Relaxed structures from a DFT study of the reaction Al-O + HF → Al-F + H-O of one molecule with one Al-O bond in amorphous Al2SiO5

They can include metastable forms, forms that only their symmetry keeps from distorting, and reference structures, such as a clean host or a free molecule. Many lattices were held, and may come from another functional. Learned potentials proposed many of the starting structures, and made any amorphous part.

A cell of the film with the gas or its products, at a minimum along the reaction's path (28 Al, 1 F, 1 H, 70 O and 14 Si atoms), relaxed in r2SCAN+rVV10:
114
Lattice="10.8917 -0.079 0.1171 -0.082 11.3773 -0.0126 0.1169 -0.006 10.499" pbc="T T T"
Al 9.356 3.236 0.199
Si 7.989 9.751 0.183
H 6.207 1.889 0.26
O 0.684 11.335 0.36
O 2.01 5.986 0.462
O 6.256 6.292 0.464
O 1.495 8.8 0.541
Al 10.716 7.847 0.586
O 8.61 8.202 0.58
O 5.754 1.214 0.807
O 10.795 2.524 0.808
Al 3.79 2.074 1.059
O 4.03 7.623 1.304
Si 0.872 10.146 1.375
O 2.087 2.245 1.469
O 8.67 4.168 1.488
O 7.36 10.571 1.477
O 10.316 9.324 1.708
Al 2.995 6.226 1.826
Si 6.836 0.645 1.953
O 4.448 5.2 1.988
Al 5.525 6.766 2.008
O 10.318 6.823 2.03
O 7.864 1.865 2.13
Si 0.727 2.831 2.103
Al 9.007 8.034 2.403
O 0.846 4.349 2.583
O 1.833 10.292 2.633
Si 7.904 3.476 2.727
O 7.08 7.546 2.724
O 4.311 2.361 2.756
O 6.479 4.164 2.997
Al 0.449 5.962 3.04
O 0.074 1.803 3.125
O 2.147 6.656 3.287
O 6.094 0.374 3.38
Al 4.786 3.968 3.484
O 5.029 6.932 3.903
O 9.081 8.7 3.97
O 8.733 3.288 4.091
Al 4.581 1.279 4.171
Si 6.4 7.756 4.229
Al 9.609 1.818 4.258
Al 2.247 10.054 4.269
O 5.984 9.327 4.465
O 8.594 0.401 4.582
O 3.646 11.157 4.613
O 3.536 4.837 4.667
O 10.612 6.037 4.688
Al 7.041 10.817 4.689
Al 3.256 6.753 4.833
O 2.374 2.195 4.929
O 5.179 2.754 5.027
O 3.247 8.708 5.039
O 0.824 10.215 5.263
O 7.417 7.368 5.43
Si 8.729 8.392 5.496
Al 4.611 9.96 5.569
O 10.509 1.39 5.771
Al 2.789 3.693 5.803
O 5.963 -0.004 5.929
Si 1.193 1.786 5.99
Si 0.077 6.702 6.002
O 8.156 9.836 6.01
O 1.685 7.004 6.131
Al 9.27 11.303 6.183
O 9.964 7.901 6.393
Al 5.473 3.462 6.596
O 4.057 6.76 6.627
O 1.179 3.304 6.696
O 6.053 5.075 6.825
O 1.743 0.613 6.936
Si 0.952 10.514 6.863
Al 2.919 8.164 7.147
O 3.828 3.565 7.225
O 10.497 5.551 7.235
O 4.522 9.266 7.183
Al 6.569 0.612 7.447
O 8.337 0.716 7.43
O 10.321 10.71 7.509
Si 5.182 6.143 7.645
O 1.818 9.444 7.633
O 6.392 2.389 7.721
O 8.439 3.99 7.692
F 4.159 0.836 7.812
Si 9.382 5.187 8.315
O 5.995 7.381 8.38
Al 0.745 3.398 8.468
O 1.887 5.003 8.554
Al 5.586 9.203 8.631
Si 7.541 3.102 8.694
Al 9.559 0.598 8.792
O 5.973 11.011 8.756
O 10.941 1.654 8.926
O 8.509 6.346 8.929
Al 3.394 3.915 8.957
O 4.585 5.357 9
O 2.831 7.464 8.959
Al 4.328 -0.036 9.277
O 2.149 2.75 9.303
O 10.239 4.257 9.406
Si 1.697 6.335 9.436
O 0.248 7.032 9.508
O 8.473 2.096 9.624
Al 7.307 7.2 9.776
O 6.933 8.969 9.832
O 4.222 9.621 9.763
O 6.841 3.925 9.853
O 9.022 10.702 9.864
Al 1.445 1.497 10.33
O 3.405 0.775 10.456
O 4.335 3.429 10.484
Al 5.481 4.782 10.519
Al 3.241 8.407 10.471

A cell of the film after the reaction (28 Al, 1 F, 1 H, 70 O and 14 Si atoms), relaxed in r2SCAN+rVV10:
114
Lattice="10.8917 -0.079 0.1171 -0.082 11.3773 -0.0126 0.1169 -0.006 10.499" pbc="T T T"
Al 9.339 3.24 0.229
Si 7.998 9.763 0.207
O 0.633 11.338 0.383
O 1.865 6.262 0.518
O 6.238 6.272 0.47
O 1.681 8.868 0.601
Al 0.25 7.71 0.653
O 8.378 8.202 0.686
O 5.555 0.934 0.82
O 10.803 2.543 0.826
Al 3.831 1.976 0.956
O 4.084 7.587 1.331
O 2.121 2.133 1.448
Si 0.876 10.14 1.367
O 8.659 4.183 1.514
O 7.344 10.592 1.481
O 10.407 9.129 1.616
Si 6.749 0.632 1.938
Al 2.977 6.251 1.854
O 7.671 1.934 2.041
O 4.364 5.169 2.01
Si 0.793 2.801 2.088
Al 5.547 6.655 2.054
O 10.357 6.697 2.089
Al 9.041 7.945 2.342
O 1.022 4.331 2.533
O 4.355 2.326 2.69
Si 7.824 3.496 2.708
O 1.729 10.346 2.696
O 7.069 7.424 2.778
O 6.432 4.262 2.99
Al 0.493 5.866 3.119
O 0.074 1.87 3.157
O 2.14 6.687 3.322
O 6.112 0.365 3.416
Al 4.736 3.957 3.454
O 9.107 8.63 3.911
O 4.999 6.917 3.951
Al 4.619 1.278 4.131
O 8.632 3.247 4.075
Al 9.596 1.841 4.275
Si 6.393 7.719 4.251
Al 2.235 10.095 4.301
O 5.998 9.307 4.459
O 8.62 0.396 4.575
O 3.656 11.184 4.605
O 3.511 4.844 4.689
Al 7.079 10.794 4.679
O 10.693 5.87 4.781
O 2.305 2.235 4.938
Al 3.278 6.759 4.857
O 5.154 2.766 4.999
O 3.246 8.75 5.086
O 0.83 10.235 5.323
O 7.428 7.366 5.45
Si 8.755 8.368 5.447
Al 4.641 9.991 5.55
O 10.468 1.43 5.808
Al 2.765 3.706 5.818
O 6.016 -0.03 5.934
Si 1.147 1.84 6.02
Si 0.109 6.679 6.043
O 8.207 9.819 5.96
O 1.702 7.046 6.175
Al 9.272 11.299 6.201
O 9.994 7.882 6.336
Al 5.465 3.491 6.568
O 4.082 6.811 6.633
O 1.156 3.352 6.737
O 6.042 5.101 6.824
Si 0.96 10.563 6.91
O 1.702 0.68 6.975
Al 2.951 8.228 7.128
O 3.823 3.562 7.225
O 4.556 9.348 7.194
O 10.539 5.598 7.335
Al 6.545 0.645 7.453
O 8.315 0.668 7.463
F 4.13 0.785 7.546
O 10.32 10.714 7.546
O 6.412 2.424 7.676
O 8.494 4.003 7.666
Si 5.19 6.174 7.661
O 1.929 9.572 7.685
Si 9.37 5.219 8.355
O 5.974 7.405 8.422
Al 0.715 3.438 8.508
O 1.906 5.045 8.602
Al 5.62 9.242 8.629
Si 7.572 3.117 8.661
Al 9.55 0.606 8.829
O 5.858 11.152 8.82
O 10.949 1.659 8.947
O 2.878 7.5 8.941
Al 3.401 3.916 8.954
O 4.574 5.363 8.997
O 8.495 6.38 8.951
Al 4.007 11.247 8.984
O 2.115 2.823 9.35
Si 1.7 6.422 9.377
O 10.224 4.289 9.456
O 0.272 7.152 9.493
O 8.492 2.112 9.602
O 7.021 9.064 9.688
O 4.251 9.622 9.741
O 6.917 4.018 9.774
Al 7.333 7.254 9.85
O 9.061 10.739 9.949
O 3.311 0.777 10.223
Al 1.434 1.475 10.286
H 5.873 0.509 10.435
O 4.376 3.398 10.447
Al 5.525 4.755 10.454
Al 3.357 8.38 10.484

A cell of the film after the gas was taken out (28 Al, 70 O and 14 Si atoms), relaxed in r2SCAN+rVV10:
112
Lattice="10.8917 -0.079 0.1171 -0.082 11.3773 -0.0126 0.1169 -0.006 10.499" pbc="T T T"
Si 7.944 9.808 0.12
Al 9.31 3.243 0.213
O 0.626 11.331 0.348
O 6.205 6.278 0.428
O 1.832 6.277 0.476
Al 0.273 7.679 0.617
O 8.267 8.25 0.644
O 1.695 8.868 0.572
O 10.747 2.507 0.815
O 5.271 0.779 0.874
Al 3.777 2.042 1
Si 0.853 10.123 1.319
O 4.042 7.521 1.362
O 7.215 10.61 1.367
O 2.075 2.112 1.458
O 8.63 4.148 1.521
O 10.391 9.095 1.539
Al 2.918 6.186 1.844
Si 6.566 0.616 1.859
O 7.423 1.973 1.895
Si 0.755 2.826 2.048
O 4.309 5.135 2.029
Al 5.515 6.595 2.045
O 10.311 6.688 2.037
Al 9.001 7.955 2.267
O 1.033 4.375 2.412
O 4.298 2.367 2.723
Si 7.726 3.455 2.663
O 7.028 7.401 2.744
O 1.673 10.338 2.67
O 6.394 4.319 2.976
Al 0.44 5.858 3.075
O 0.063 1.988 3.201
O 2.083 6.669 3.299
O 6.083 0.36 3.409
Al 4.707 3.975 3.469
O 9.062 8.639 3.843
O 8.492 3.131 4.039
O 4.971 6.893 3.951
Al 4.576 1.283 4.129
Si 6.365 7.7 4.218
Al 9.584 1.839 4.304
Al 2.192 10.09 4.271
O 5.982 9.295 4.441
O 8.633 0.369 4.566
Al 7.056 10.803 4.649
O 3.629 11.166 4.586
O 3.482 4.825 4.699
O 10.646 5.789 4.743
Al 3.227 6.737 4.824
O 2.355 2.187 4.964
O 5.158 2.76 4.998
O 3.2 8.73 5.031
O 0.794 10.289 5.3
O 7.416 7.348 5.407
Si 8.737 8.353 5.383
Al 4.605 9.948 5.505
O 10.509 1.39 5.812
Al 2.775 3.677 5.834
O 5.976 -0.03 5.923
O 8.204 9.797 5.936
Si 1.192 1.781 6.042
Si 0.09 6.636 5.984
O 1.688 6.979 6.1
O 9.996 7.858 6.24
Al 9.32 11.24 6.166
Al 5.48 3.481 6.556
O 4.048 6.774 6.604
O 1.181 3.309 6.741
O 6.029 5.095 6.803
Si 0.976 10.528 6.909
O 1.81 0.619 6.986
Al 2.933 8.192 7.083
O 4.488 9.295 7.138
O 3.84 3.46 7.246
O 10.521 5.594 7.31
Al 6.634 0.624 7.396
O 8.369 0.646 7.426
O 6.434 2.393 7.638
O 8.49 4.01 7.628
Si 5.168 6.171 7.629
O 1.806 9.406 7.624
O 10.347 10.713 7.551
Si 9.351 5.231 8.335
O 5.929 7.409 8.394
Al 0.705 3.465 8.498
O 1.921 5.082 8.522
Al 5.555 9.264 8.542
Si 7.59 3.102 8.622
O 5.726 11.18 8.642
Al 9.598 0.601 8.804
O 0.107 1.735 8.784
O 8.465 6.384 8.931
O 2.922 7.509 8.938
Al 3.392 3.921 8.953
O 4.572 5.344 8.96
Si 1.708 6.444 9.323
O 2.064 2.93 9.44
O 10.206 4.301 9.442
O 0.278 7.169 9.438
O 8.524 2.108 9.547
O 7.077 9.13 9.475
O 6.933 3.996 9.739
Al 7.292 7.296 9.792
O 4.449 9.552 9.959
O 9.078 10.785 9.961
Al 4.572 11.304 9.957
O 3.258 0.86 10.157
Al 1.443 1.459 10.24
O 4.383 3.411 10.448
Al 5.545 4.75 10.396
Al 3.378 8.334 10.509

A cell of the film with the gas or its products, at a minimum along the reaction's path (28 Al, 1 F, 1 H, 70 O and 14 Si atoms), relaxed in r2SCAN+rVV10:
114
Lattice="10.8917 -0.079 0.1171 -0.082 11.3773 -0.0126 0.1169 -0.006 10.499" pbc="T T T"
Si 8.011 9.774 0.132
Al 9.337 3.24 0.221
O 0.63 11.353 0.402
O 1.869 6.288 0.518
O 6.252 6.255 0.456
Al 0.307 7.698 0.649
O 1.736 8.886 0.575
O 8.354 8.226 0.676
O 5.356 0.794 0.833
O 10.802 2.54 0.807
Al 3.826 2.013 1.022
Si 0.907 10.136 1.348
O 4.1 7.539 1.371
O 7.292 10.597 1.371
O 2.119 2.165 1.464
O 8.662 4.155 1.524
O 10.451 9.106 1.598
Si 6.632 0.606 1.831
O 7.493 1.961 1.905
Al 2.973 6.221 1.867
O 4.341 5.136 2.035
Si 0.783 2.833 2.065
Al 5.566 6.584 2.065
O 10.358 6.694 2.068
Al 9.049 7.951 2.308
O 1.03 4.366 2.485
O 4.353 2.338 2.738
Si 7.763 3.455 2.664
O 1.769 10.347 2.673
O 7.084 7.384 2.769
O 6.422 4.306 2.974
Al 0.485 5.876 3.108
O 0.083 1.934 3.171
O 2.131 6.685 3.324
O 6.142 0.334 3.382
Al 4.736 3.96 3.475
O 9.095 8.645 3.88
O 8.533 3.134 4.039
O 5.02 6.881 3.966
Al 4.693 1.257 4.137
Si 6.415 7.687 4.24
Al 9.599 1.818 4.27
Al 2.272 10.092 4.275
O 6.025 9.28 4.446
O 8.671 0.345 4.55
Al 7.105 10.773 4.63
O 3.685 11.182 4.62
O 3.512 4.834 4.692
O 10.686 5.832 4.773
Al 3.282 6.747 4.845
O 2.329 2.234 4.965
O 5.196 2.756 5.007
O 3.263 8.735 5.05
O 0.858 10.288 5.283
O 7.458 7.342 5.438
Si 8.772 8.355 5.421
Al 4.669 9.956 5.535
O 10.503 1.405 5.804
Al 2.775 3.718 5.833
O 6.042 -0.033 5.897
Si 1.158 1.847 6.019
Si 0.132 6.66 6.02
O 8.226 9.798 5.96
O 1.73 7.003 6.14
Al 9.311 11.259 6.175
O 10.038 7.883 6.285
Al 5.489 3.474 6.572
O 4.09 6.769 6.625
O 1.17 3.344 6.755
O 6.069 5.081 6.82
Si 0.984 10.508 6.885
O 1.789 0.654 6.968
Al 2.995 8.201 7.116
O 3.842 3.547 7.229
O 4.568 9.284 7.16
H 3.092 0.785 7.34
O 10.561 5.604 7.331
Al 6.632 0.623 7.402
O 8.385 0.676 7.425
O 10.37 10.716 7.524
F 4.08 0.844 7.574
O 8.529 3.99 7.638
Si 5.21 6.155 7.648
O 1.888 9.465 7.625
O 6.445 2.394 7.661
Si 9.389 5.211 8.341
O 5.978 7.383 8.413
Al 0.737 3.443 8.531
Si 7.614 3.093 8.631
O 1.94 5.058 8.606
Al 5.643 9.243 8.566
O 5.939 11.11 8.718
Al 9.598 0.61 8.816
O 0.119 1.722 8.796
O 8.509 6.362 8.946
Al 3.429 3.914 8.963
O 4.606 5.339 8.986
O 2.948 7.512 8.957
O 2.141 2.834 9.363
Si 1.741 6.445 9.367
O 10.239 4.287 9.451
O 0.315 7.176 9.472
O 7.137 9.058 9.525
O 8.544 2.099 9.567
O 6.965 3.994 9.749
Al 7.344 7.256 9.824
O 4.489 9.566 9.935
O 9.13 10.743 9.936
Al 4.636 11.326 9.893
O 3.286 0.795 10.261
Al 1.488 1.452 10.281
Al 5.574 4.735 10.419
O 4.411 3.393 10.46
Al 3.426 8.361 10.519

A cell of the film with the gas or its products, at a minimum along the reaction's path (28 Al, 1 F, 1 H, 70 O and 14 Si atoms), relaxed in r2SCAN+rVV10:
114
Lattice="10.8917 -0.079 0.1171 -0.082 11.3773 -0.0126 0.1169 -0.006 10.499" pbc="T T T"
Si 7.979 9.726 0.089
Al 9.287 3.227 0.225
O 2.898 0.665 0.267
O 1.651 9.044 0.448
O 6.202 6.193 0.464
O 1.838 6.495 0.462
Al 0.263 7.756 0.563
O 8.343 8.177 0.626
O 0.419 0.133 0.688
O 5.326 0.735 0.704
O 10.817 2.704 0.869
Al 3.743 2.032 1.141
O 7.326 10.601 1.317
O 4.018 7.482 1.357
Si 0.812 10.183 1.374
O 2.093 2.392 1.638
O 8.636 4.136 1.556
O 10.383 9.109 1.567
Si 6.597 0.592 1.715
O 7.399 1.988 1.779
Al 2.811 6.096 1.881
O 10.33 6.731 2.022
Si 0.8 3.186 2.088
O 4.236 5.095 2.068
Al 5.465 6.544 2.058
O 1.256 4.743 2.272
Al 9.001 7.944 2.273
Si 7.662 3.433 2.634
O 7.044 7.37 2.727
O 1.695 10.28 2.696
O 4.406 2.277 2.773
O 6.346 4.337 2.906
Al 0.479 6.073 3.123
O 6.173 0.304 3.283
O 2.122 6.823 3.352
O 10.892 2.595 3.46
Al 4.694 3.937 3.493
O 9.059 8.629 3.855
O 5 6.881 3.961
O 8.269 3.026 4.067
Al 4.788 1.205 4.175
Si 6.401 7.681 4.201
Al 9.572 1.936 4.3
Al 2.248 10.072 4.28
O 8.771 0.336 4.443
O 6.043 9.287 4.406
Al 7.165 10.784 4.511
O 3.693 11.15 4.58
O 3.475 4.835 4.707
O 10.662 5.846 4.764
Al 3.274 6.75 4.83
O 2.359 2.255 4.951
O 5.201 2.76 5.008
O 3.249 8.721 5.052
O 0.831 10.276 5.298
O 7.426 7.352 5.423
Si 8.742 8.358 5.402
Al 4.67 9.916 5.465
O 6.051 0.074 5.742
O 10.583 1.379 5.708
Al 2.779 3.705 5.865
O 8.24 9.838 5.907
Si 1.225 1.818 6.018
Si 0.1 6.664 6.029
Al 9.475 11.218 6.053
O 1.695 7.003 6.16
O 9.995 7.879 6.278
Al 5.494 3.43 6.585
O 4.066 6.735 6.614
O 1.185 3.303 6.799
O 6.048 5.042 6.825
Si 1.051 10.55 6.901
O 1.824 0.655 6.956
Al 2.979 8.191 7.084
O 4.579 9.262 7.097
Al 6.867 0.618 7.189
O 8.56 0.744 7.285
O 3.85 3.46 7.259
O 10.525 5.584 7.314
O 10.414 10.703 7.516
O 6.477 2.314 7.622
O 8.51 3.951 7.618
Si 5.166 6.101 7.646
O 1.916 9.465 7.624
H 5.136 11.333 8.125
Si 9.362 5.176 8.328
O 5.94 7.325 8.407
O 6.061 10.958 8.376
F 4.104 0.673 8.457
Al 5.599 9.146 8.535
Si 7.618 3.037 8.616
Al 0.749 3.379 8.577
O 1.919 5.003 8.676
Al 9.649 0.55 8.762
O 0.115 1.688 8.913
O 8.462 6.309 8.944
O 2.931 7.495 8.896
Al 3.419 3.834 8.994
O 4.58 5.273 8.987
Si 1.702 6.459 9.307
O 10.208 4.25 9.436
O 0.268 7.186 9.388
O 8.541 2.042 9.55
O 2.145 2.758 9.452
O 7.013 9.002 9.589
O 6.951 3.934 9.728
Al 7.299 7.198 9.841
O 9.063 10.642 9.786
O 4.4 9.566 9.86
Al 4.264 11.309 10.007
Al 5.563 4.668 10.414
Al 1.355 1.505 10.48
O 4.404 3.324 10.493
Al 3.334 8.323 10.519

A cell of the film after the reaction (28 Al, 1 F, 1 H, 70 O and 14 Si atoms), relaxed in r2SCAN+rVV10:
114
Lattice="10.8917 -0.079 0.1171 -0.082 11.3773 -0.0126 0.1169 -0.006 10.499" pbc="T T T"
Al 9.248 3.291 0.185
Si 7.894 9.677 0.247
O 0.509 0.035 0.443
O 1.655 8.984 0.482
O 6.23 6.091 0.562
O 1.838 6.294 0.567
Al 0.284 7.717 0.646
O 5.493 0.71 0.673
O 8.393 8.149 0.713
O 10.694 2.617 0.834
Al 3.663 2.127 1.085
O 4.067 7.689 1.243
Si 0.82 10.18 1.332
O 8.513 4.231 1.445
O 1.993 2.318 1.529
O 7.47 10.638 1.508
O 10.406 9.112 1.607
Si 6.647 0.604 1.802
Al 3.058 6.419 1.843
O 7.4 2.027 1.93
Si 0.614 2.856 2.141
O 4.238 5.152 2.144
O 10.376 6.702 2.078
Al 5.835 6.109 2.308
Al 9.071 7.914 2.368
Si 7.711 3.512 2.636
O 1.712 10.38 2.635
O 4.334 2.305 2.725
O 0.763 4.322 2.724
O 7.197 7.25 2.858
O 6.353 4.411 2.97
O 10.816 1.722 3.222
Al 0.494 5.942 3.158
O 6.092 0.314 3.319
O 2.151 6.702 3.323
Al 4.591 3.935 3.518
O 9.117 8.671 3.906
O 8.506 3.267 4.002
O 5.09 6.823 4.01
Al 4.704 1.208 4.154
Al 2.209 10.095 4.237
Al 9.524 1.91 4.289
Si 6.446 7.699 4.264
O 6.013 9.289 4.42
O 8.543 0.495 4.578
Al 7.052 10.819 4.613
O 3.621 11.171 4.575
O 3.456 4.843 4.753
O 10.627 6.05 4.784
Al 3.278 6.767 4.844
O 2.255 2.286 4.942
O 5.159 2.779 4.949
O 3.236 8.722 4.957
O 0.823 10.295 5.277
O 7.46 7.433 5.509
Si 8.775 8.443 5.45
Al 4.596 9.924 5.479
O 5.896 0.079 5.795
O 10.467 1.478 5.788
Al 2.706 3.724 5.873
O 8.215 9.91 5.894
Si 1.143 1.839 6.036
Si 0.093 6.787 6.066
Al 9.358 -0.005 6.168
O 1.701 7.065 6.178
O 10.006 8.011 6.383
Al 5.457 3.476 6.522
O 4.05 6.779 6.622
O 6.03 5.085 6.732
O 1.134 3.345 6.795
Si 0.963 10.564 6.879
O 1.765 0.672 6.963
Al 2.916 8.206 7.143
O 4.493 9.263 7.116
O 3.824 3.458 7.232
Al 6.567 0.598 7.344
O 10.524 5.691 7.342
O 8.364 0.807 7.407
O 6.491 2.414 7.505
O 10.323 10.775 7.507
O 8.565 4.02 7.588
Si 5.186 6.135 7.597
O 1.808 9.473 7.632
O 6.684 10.383 8.079
Si 9.365 5.257 8.345
F 5.004 0.693 8.393
O 5.99 7.314 8.405
Si 7.64 3.065 8.511
Al 5.593 9.071 8.524
H 7.584 10.295 8.46
Al 0.697 3.43 8.553
O 1.926 5.05 8.638
Al 9.556 0.587 8.812
Al 3.38 3.894 8.949
O 4.581 5.306 8.923
O 10.951 1.643 8.979
O 8.452 6.354 9.014
O 2.919 7.52 8.961
O 2.105 2.808 9.389
O 10.207 4.307 9.44
Si 1.734 6.438 9.414
O 0.296 7.154 9.485
O 8.5 2.096 9.557
O 6.931 3.966 9.601
O 4.365 9.719 9.703
O 8.798 10.582 9.704
Al 4.535 0.046 9.942
Al 7.288 7.173 9.991
O 6.752 8.915 9.989
Al 5.566 4.689 10.303
Al 1.344 1.508 10.352
O 3.145 0.802 10.509
O 4.366 3.406 10.473
Al 3.376 8.502 10.454
